Relaxed structures: P-62m TaN(10-10) on R-3c InF3(0001)

3 cells of TaN(10-10) on 2 of InF3(0001), with [1-210] along [11-20]; the film is strained by +1.0% and −2.1% in the plane and +0.7% along its normal. The learned potential PET-MAD placed the film on the substrate, for up to three pairs of terminations. DFT then relaxed up to 6 Å on each side of the interface, with the rest of the substrate held and the rest of the film rigid, and the same atoms of each slab alone.

The interface (48 F, 16 In, 27 N and 27 Ta atoms), relaxed in r2SCAN+rVV10:
118
Lattice="-2.5413 4.4017 0 -7.6241 -4.4017 0 0 0 44.8" pbc="T T F"
F -7.574 -0.059 6.654
F -2.084 1.088 6.755
F -2.796 3.577 6.76
F -6.876 -2.542 6.913
F -5.333 1.786 6.893
F -4.351 -0.766 7.069
In -8.661 -1.655 7.505
In -2.245 -0.776 7.603
In -4.901 -2.673 7.66
F -8.604 -0.086 9.006
F -5.869 -1.537 9.194
F -0.878 1.467 9.165
F -3.448 3.019 9.153
F -3.274 -0.027 9.299
F -6.116 1.396 9.271
In -5.061 -0.015 10.378
In -0.014 0.021 10.423
F -6.756 -2.97 11.625
F -4.277 -1.467 11.625
F -6.756 0.036 11.625
F -1.673 0.036 11.625
F -4.215 1.431 11.625
F -1.736 2.934 11.625
In -5.083 -2.934 12.86
In -2.541 1.467 12.86
F -5.951 -1.503 14.095
F -8.43 0 14.095
F -3.347 0 14.095
F -5.951 1.503 14.095
F -0.868 1.503 14.095
F -3.409 2.898 14.095
In -7.624 -1.467 15.33
In -2.541 -1.467 15.33
F -6.819 -2.934 16.566
F -9.297 -1.431 16.566
F -4.215 -1.431 16.566
F -6.756 -0.036 16.566
F -1.673 -0.036 16.566
F -4.277 1.467 16.566
In -5.083 0 17.801
In 0 0 17.801
F -5.888 -1.467 19.036
F -8.492 0.036 19.036
F -3.409 0.036 19.036
F -5.951 1.431 19.036
F -0.868 1.431 19.036
F -3.347 2.934 19.036
In -2.526 1.451 20.236
In -5.106 -2.91 20.289
F -6.941 -2.785 21.328
F -1.552 0.014 21.399
F -4.235 1.401 21.431
F -4.061 -1.562 21.481
F -7.074 0.077 21.71
F -1.923 2.838 21.72
In -4.834 2.933 22.637
In -7.781 -1.534 22.792
F -3.159 0.16 23.539
F -5.949 -1.898 23.554
F -5.972 1.978 24.213
F -1.237 2.133 24.406
F -3.585 2.803 24.437
F -8.086 -0.015 24.513
In -4.717 -0.666 24.787
Ta -9.44 -1.093 26.1
Ta -4.443 1.937 26.206
Ta -6.962 0.446 26.256
N -7.862 -3.852 26.354
N -5.356 -2.268 26.374
N -2.885 -0.813 26.369
Ta -6.928 -2.566 27.698
Ta -1.829 0.38 27.687
Ta -4.379 -1.084 27.817
N -8.997 -1.9 27.921
N -6.455 -0.434 28.003
N -3.914 1.052 27.975
N -7.71 -4.129 29.013
N -5.178 -2.663 29.036
N -2.618 -1.178 29.032
Ta -8.21 -0.329 29.25
Ta -3.126 2.608 29.243
Ta -5.666 1.145 29.268
Ta -8.201 -3.279 30.77
Ta -5.667 -1.811 30.785
N -9.207 -1.534 30.755
Ta -3.113 -0.335 30.784
N -6.669 -0.066 30.771
N -4.12 1.408 30.769
Ta -8.197 -0.344 32.269
Ta -5.656 1.123 32.269
Ta -3.114 2.591 32.269
N -7.706 -4.137 32.549
N -5.165 -2.67 32.549
N -2.624 -1.202 32.549
N -8.977 -1.936 33.505
N -6.436 -0.469 33.505
N -3.894 0.998 33.505
Ta -6.93 -2.547 33.793
Ta -4.388 -1.08 33.793
Ta -1.847 0.387 33.793
N -7.936 -3.739 35.315
N -5.395 -2.272 35.315
Ta -9.464 -1.09 35.279
N -2.854 -0.805 35.315
Ta -6.923 0.377 35.279
Ta -4.382 1.844 35.279
Ta -6.96 -2.494 36.815
Ta -4.418 -1.027 36.815
Ta -1.877 0.44 36.815
N -9.01 -1.88 37.159
N -6.469 -0.412 37.159
N -3.928 1.055 37.159
N -7.762 -4.034 38.12
N -5.221 -2.566 38.12
N -2.68 -1.099 38.12
Ta -8.318 -0.143 38.096
Ta -5.777 1.324 38.096
Ta -3.235 2.791 38.096

The strained slab of P-62m TaN(10-10) alone (27 N and 27 Ta atoms), relaxed in r2SCAN+rVV10:
54
Lattice="-2.5413 4.4017 0 -7.6241 -4.4017 0 0 0 25.6" pbc="T T F"
Ta -9.515 -1.015 6.908
Ta -6.973 0.452 6.908
Ta -4.432 1.919 6.908
N -7.931 -3.76 6.982
N -5.389 -2.293 6.982
N -2.848 -0.825 6.982
Ta -6.931 -2.557 8.352
Ta -4.389 -1.09 8.352
Ta -1.848 0.378 8.352
N -9.007 -1.895 8.633
N -6.466 -0.428 8.633
N -3.925 1.039 8.633
N -7.724 -4.118 9.667
N -5.183 -2.651 9.667
N -2.641 -1.184 9.667
Ta -8.222 -0.32 9.907
Ta -5.681 1.147 9.907
Ta -3.139 2.614 9.907
Ta -8.216 -3.267 11.423
Ta -5.675 -1.8 11.423
N -9.223 -1.521 11.415
Ta -3.133 -0.333 11.423
N -6.682 -0.053 11.415
N -4.14 1.414 11.415
Ta -8.216 -0.328 12.916
Ta -5.675 1.139 12.916
Ta -3.133 2.606 12.916
N -7.725 -4.122 13.195
N -5.184 -2.654 13.195
N -2.643 -1.187 13.195
N -8.996 -1.921 14.151
N -6.454 -0.453 14.151
N -3.913 1.014 14.151
Ta -6.948 -2.532 14.44
Ta -4.407 -1.065 14.44
Ta -1.866 0.403 14.44
Ta -9.483 -1.075 15.926
Ta -6.942 0.392 15.926
Ta -4.401 1.86 15.926
N -7.955 -3.724 15.962
N -5.414 -2.256 15.962
N -2.873 -0.789 15.962
Ta -6.979 -2.479 17.462
Ta -4.437 -1.011 17.462
Ta -1.896 0.456 17.462
N -9.029 -1.864 17.805
N -6.488 -0.397 17.805
N -3.947 1.07 17.805
Ta -8.337 -0.128 18.742
Ta -5.796 1.339 18.742
Ta -3.254 2.807 18.742
N -7.781 -4.018 18.767
N -5.24 -2.551 18.767
N -2.699 -1.084 18.767

The interface (48 F, 16 In, 27 N and 27 Ta atoms), relaxed in r2SCAN+rVV10:
118
Lattice="-2.5413 4.4017 0 -7.6241 -4.4017 0 0 0 44.8" pbc="T T F"
F -7.574 -0.059 6.597
F -2.084 1.088 6.698
F -2.796 3.577 6.703
F -5.333 1.786 6.836
F -6.876 -2.542 6.856
F -4.351 -0.766 7.012
In -8.661 -1.655 7.448
In -2.245 -0.776 7.546
In -4.901 -2.673 7.603
F -8.604 -0.086 8.949
F -5.869 -1.537 9.137
F -0.878 1.467 9.108
F -3.448 3.019 9.096
F -3.274 -0.027 9.242
F -6.116 1.396 9.214
In -5.061 -0.015 10.321
In -0.014 0.021 10.366
F -6.756 -2.97 11.568
F -4.277 -1.467 11.568
F -6.756 0.036 11.568
F -1.673 0.036 11.568
F -4.215 1.431 11.568
F -1.736 2.934 11.568
In -5.083 -2.934 12.803
In -2.541 1.467 12.803
F -5.951 -1.503 14.038
F -8.43 0 14.038
F -3.347 0 14.038
F -5.951 1.503 14.038
F -0.868 1.503 14.038
F -3.409 2.898 14.038
In -7.624 -1.467 15.273
In -2.541 -1.467 15.273
F -6.819 -2.934 16.509
F -9.297 -1.431 16.509
F -4.215 -1.431 16.509
F -6.756 -0.036 16.509
F -1.673 -0.036 16.509
F -4.277 1.467 16.509
In -5.083 0 17.744
In 0 0 17.744
F -5.888 -1.467 18.979
F -8.492 0.036 18.979
F -3.409 0.036 18.979
F -5.951 1.431 18.979
F -0.868 1.431 18.979
F -3.347 2.934 18.979
In -5.106 -2.919 20.216
In -2.519 1.455 20.196
F -1.541 -0.072 21.237
F -4.04 -1.535 21.333
F -4.255 1.468 21.326
F -6.843 -2.88 21.41
F -7.101 -0.041 21.468
F -1.81 2.629 21.822
In -4.91 2.976 22.552
In -7.632 -1.564 22.815
F -5.682 -1.28 23.285
F -3.097 0.377 23.339
F -5.675 1.539 23.984
F -8.341 -0.066 24.103
F -3.528 3.39 24.15
F -7.506 -2.787 24.626
In -4.601 -0.214 24.734
Ta -8.791 0.63 26.026
Ta -3.738 3.55 26.171
Ta -6.251 2.085 26.297
N -9.341 -1.354 26.403
N -6.79 0.058 26.4
N -4.211 1.532 26.392
N -8.055 -3.569 27.235
N -5.577 -2.154 27.275
N -2.949 -0.633 27.337
Ta -7.586 -1.498 27.616
Ta -2.471 1.437 27.633
Ta -5.012 -0.09 27.675
N -9.095 -1.783 29.124
N -6.57 -0.331 29.129
Ta -10.105 -0.035 29.056
N -4.015 1.14 29.134
Ta -7.594 1.413 29.08
Ta -5.015 2.893 29.105
Ta -7.557 -1.534 30.624
Ta -5.018 -0.064 30.625
Ta -2.472 1.403 30.622
N -8.047 -3.615 30.869
N -5.511 -2.146 30.883
N -2.969 -0.673 30.893
N -9.325 -1.408 31.848
N -6.784 0.06 31.848
N -4.243 1.527 31.848
Ta -8.828 0.672 32.127
Ta -6.286 2.139 32.127
Ta -3.745 3.607 32.127
N -7.829 -3.993 33.646
N -5.288 -2.526 33.646
Ta -8.828 -2.259 33.627
N -2.746 -1.059 33.646
Ta -6.287 -0.791 33.627
Ta -3.746 0.676 33.627
Ta -8.819 0.657 35.146
Ta -6.277 2.125 35.146
Ta -3.736 3.592 35.146
N -9.309 -1.428 35.388
N -6.768 0.039 35.388
N -4.227 1.507 35.388
N -8.025 -3.653 36.464
N -5.484 -2.185 36.464
N -2.942 -0.718 36.464
Ta -7.574 -1.498 36.7
Ta -5.033 -0.031 36.7
Ta -2.491 1.436 36.7
N -9.158 -1.697 38.061
N -6.617 -0.23 38.061
N -4.075 1.237 38.061
Ta -10.094 -0.067 38.212
Ta -7.552 1.4 38.212
Ta -5.011 2.868 38.212

The strained slab of P-62m TaN(10-10) alone (27 N and 27 Ta atoms), relaxed in r2SCAN+rVV10:
54
Lattice="-2.5413 4.4017 0 -7.6241 -4.4017 0 0 0 25.6" pbc="T T F"
Ta -8.774 0.551 6.816
Ta -6.232 2.018 6.817
Ta -3.691 3.485 6.816
N -9.324 -1.429 6.949
N -6.783 0.039 6.949
N -4.242 1.506 6.949
N -8.068 -3.605 7.816
N -5.527 -2.138 7.816
N -2.985 -0.671 7.816
Ta -7.557 -1.555 8.189
Ta -5.016 -0.088 8.189
Ta -2.475 1.38 8.189
Ta -10.113 -0.064 9.644
Ta -7.571 1.404 9.644
Ta -5.03 2.871 9.644
N -9.105 -1.81 9.68
N -6.563 -0.343 9.68
N -4.022 1.125 9.68
Ta -7.561 -1.549 11.182
Ta -5.02 -0.082 11.182
Ta -2.479 1.385 11.182
N -8.055 -3.626 11.434
N -5.514 -2.159 11.434
N -2.972 -0.692 11.434
N -9.33 -1.423 12.404
N -6.789 0.044 12.404
N -4.247 1.511 12.404
Ta -8.832 0.657 12.683
Ta -6.291 2.124 12.683
Ta -3.75 3.591 12.683
N -7.834 -4.009 14.202
N -5.292 -2.542 14.202
Ta -8.833 -2.274 14.183
N -2.751 -1.075 14.202
Ta -6.292 -0.807 14.183
Ta -3.75 0.66 14.183
Ta -8.823 0.642 15.701
Ta -6.282 2.109 15.701
Ta -3.74 3.576 15.701
N -9.314 -1.443 15.944
N -6.773 0.024 15.944
N -4.231 1.491 15.944
N -8.03 -3.668 17.02
N -5.488 -2.201 17.02
N -2.947 -0.734 17.02
Ta -7.579 -1.514 17.256
Ta -5.037 -0.047 17.256
Ta -2.496 1.421 17.256
N -9.163 -1.713 18.616
N -6.621 -0.246 18.616
N -4.08 1.222 18.616
Ta -10.098 -0.083 18.767
Ta -7.557 1.385 18.767
Ta -5.016 2.852 18.767

The interface (48 F, 16 In, 27 N and 27 Ta atoms), relaxed in r2SCAN+rVV10:
118
Lattice="-2.5413 4.4017 0 -7.6241 -4.4017 0 0 0 46.08" pbc="T T F"
F -7.574 -0.059 7.006
F -2.084 1.088 7.108
F -2.796 3.577 7.112
F -5.333 1.786 7.245
F -6.876 -2.542 7.265
F -4.351 -0.766 7.422
In -8.661 -1.655 7.858
In -4.901 -2.673 8.012
In -2.245 -0.776 7.956
F -8.604 -0.086 9.359
F -5.869 -1.537 9.546
F -0.878 1.467 9.517
F -3.448 3.019 9.505
F -6.116 1.396 9.624
F -3.274 -0.027 9.652
In -5.061 -0.015 10.73
In -0.014 0.021 10.775
F -6.756 -2.97 11.978
F -4.277 -1.467 11.978
F -6.756 0.036 11.978
F -1.673 0.036 11.978
F -4.215 1.431 11.978
F -1.736 2.934 11.978
In -5.083 -2.934 13.213
In -2.541 1.467 13.213
F -5.951 -1.503 14.448
F -8.43 0 14.448
F -3.347 0 14.448
F -5.951 1.503 14.448
F -0.868 1.503 14.448
F -3.409 2.898 14.448
In -7.624 -1.467 15.683
In -2.541 -1.467 15.683
F -6.819 -2.934 16.918
F -9.297 -1.431 16.918
F -4.215 -1.431 16.918
F -6.756 -0.036 16.918
F -1.673 -0.036 16.918
F -4.277 1.467 16.918
In -5.083 0 18.153
In 0 0 18.153
F -5.888 -1.467 19.388
F -8.492 0.036 19.388
F -3.409 0.036 19.388
F -5.951 1.431 19.388
F -0.868 1.431 19.388
F -3.347 2.934 19.388
In -5.085 -2.917 20.609
In -2.526 1.437 20.621
F -4.251 1.558 21.739
F -6.807 -2.93 21.828
F -4.153 -1.547 21.823
F -1.652 -0.062 21.788
F -6.883 -0.017 21.824
F -1.751 2.708 22.128
In -7.578 -1.469 23.089
In -5.012 2.907 23.089
F -3.415 0.211 23.806
F -5.821 -1.635 24.039
F -5.788 1.418 24.344
F -8.448 -0.278 24.526
F -3.742 3.525 24.741
In -4.641 -0.445 25.403
F -7.277 -3.072 25.87
N -6.676 -0.172 26.536
Ta -8.654 -0.029 26.635
N -4.276 1.338 26.621
N -1.828 2.64 26.553
Ta -3.794 3.245 26.776
Ta -6.228 1.788 26.916
N -5.325 -2.885 28.235
N -0.198 0.077 28.217
N -2.728 -1.37 28.336
Ta -6.241 -1.093 28.278
Ta -3.739 0.379 28.305
Ta -1.278 1.791 28.251
Ta -8.843 0.356 29.735
Ta -6.299 1.829 29.811
Ta -3.743 3.296 29.789
N -6.787 -0.256 30.044
N -1.699 2.678 30.044
N -4.243 1.222 30.082
N -5.526 -2.459 31.012
N -2.975 -0.981 31.032
N -0.426 0.487 31.01
Ta -7.56 -1.844 31.291
Ta -5.02 -0.38 31.295
Ta -2.473 1.093 31.299
N -6.552 -0.651 32.792
N -4.01 0.816 32.792
Ta -7.567 1.094 32.792
N -1.469 2.283 32.792
Ta -5.025 2.562 32.792
Ta -2.484 4.029 32.792
Ta -7.554 -1.854 34.313
Ta -5.013 -0.387 34.313
Ta -2.472 1.08 34.313
N -5.507 -2.469 34.564
N -2.966 -1.001 34.564
N -0.425 0.466 34.564
N -6.769 -0.282 35.588
N -4.227 1.186 35.588
N -1.686 2.653 35.588
Ta -8.827 0.347 35.796
Ta -6.286 1.815 35.796
Ta -3.744 3.282 35.796
N -5.29 -2.845 37.297
N -2.749 -1.378 37.297
N -0.208 0.089 37.297
Ta -6.29 -1.106 37.406
Ta -3.749 0.362 37.406
Ta -1.208 1.829 37.406
Ta -8.734 0.19 38.679
Ta -6.192 1.657 38.679
Ta -3.651 3.124 38.679
N -6.828 -0.176 39.1
N -4.287 1.291 39.1
N -1.746 2.759 39.1

The strained slab of P-62m TaN(10-10) alone (27 N and 27 Ta atoms), relaxed in r2SCAN+rVV10:
54
Lattice="-2.5413 4.4017 0 -7.6241 -4.4017 0 0 0 25.92" pbc="T T F"
N -6.881 -0.036 6.571
N -4.339 1.431 6.572
N -1.799 2.898 6.572
Ta -8.723 0.219 7.106
Ta -6.181 1.687 7.106
Ta -3.641 3.155 7.107
Ta -6.274 -1.087 8.315
Ta -3.732 0.38 8.315
Ta -1.192 1.847 8.315
N -5.274 -2.819 8.524
N -2.733 -1.352 8.525
N -0.191 0.116 8.525
Ta -8.793 0.341 9.974
Ta -6.251 1.809 9.974
Ta -3.71 3.276 9.974
N -6.723 -0.308 10.163
N -4.182 1.16 10.163
N -1.641 2.627 10.163
N -5.475 -2.471 11.197
N -2.934 -1.004 11.197
N -0.392 0.463 11.197
Ta -7.516 -1.868 11.453
Ta -4.975 -0.4 11.453
Ta -2.434 1.067 11.453
N -6.508 -0.676 12.958
N -3.966 0.791 12.958
Ta -7.523 1.069 12.958
N -1.425 2.258 12.958
Ta -4.981 2.536 12.958
Ta -2.44 4.004 12.958
Ta -7.51 -1.879 14.479
Ta -4.969 -0.412 14.479
Ta -2.428 1.055 14.479
N -5.463 -2.494 14.73
N -2.922 -1.026 14.73
N -0.381 0.441 14.73
N -6.725 -0.307 15.754
N -4.183 1.161 15.754
N -1.642 2.628 15.754
Ta -8.783 0.322 15.962
Ta -6.242 1.79 15.962
Ta -3.7 3.257 15.962
N -5.246 -2.87 17.463
N -2.705 -1.403 17.463
N -0.164 0.064 17.463
Ta -6.246 -1.131 17.572
Ta -3.705 0.337 17.572
Ta -1.164 1.804 17.572
Ta -8.69 0.165 18.845
Ta -6.148 1.632 18.845
Ta -3.607 3.099 18.845
N -6.784 -0.201 19.266
N -4.243 1.266 19.266
N -1.702 2.733 19.266
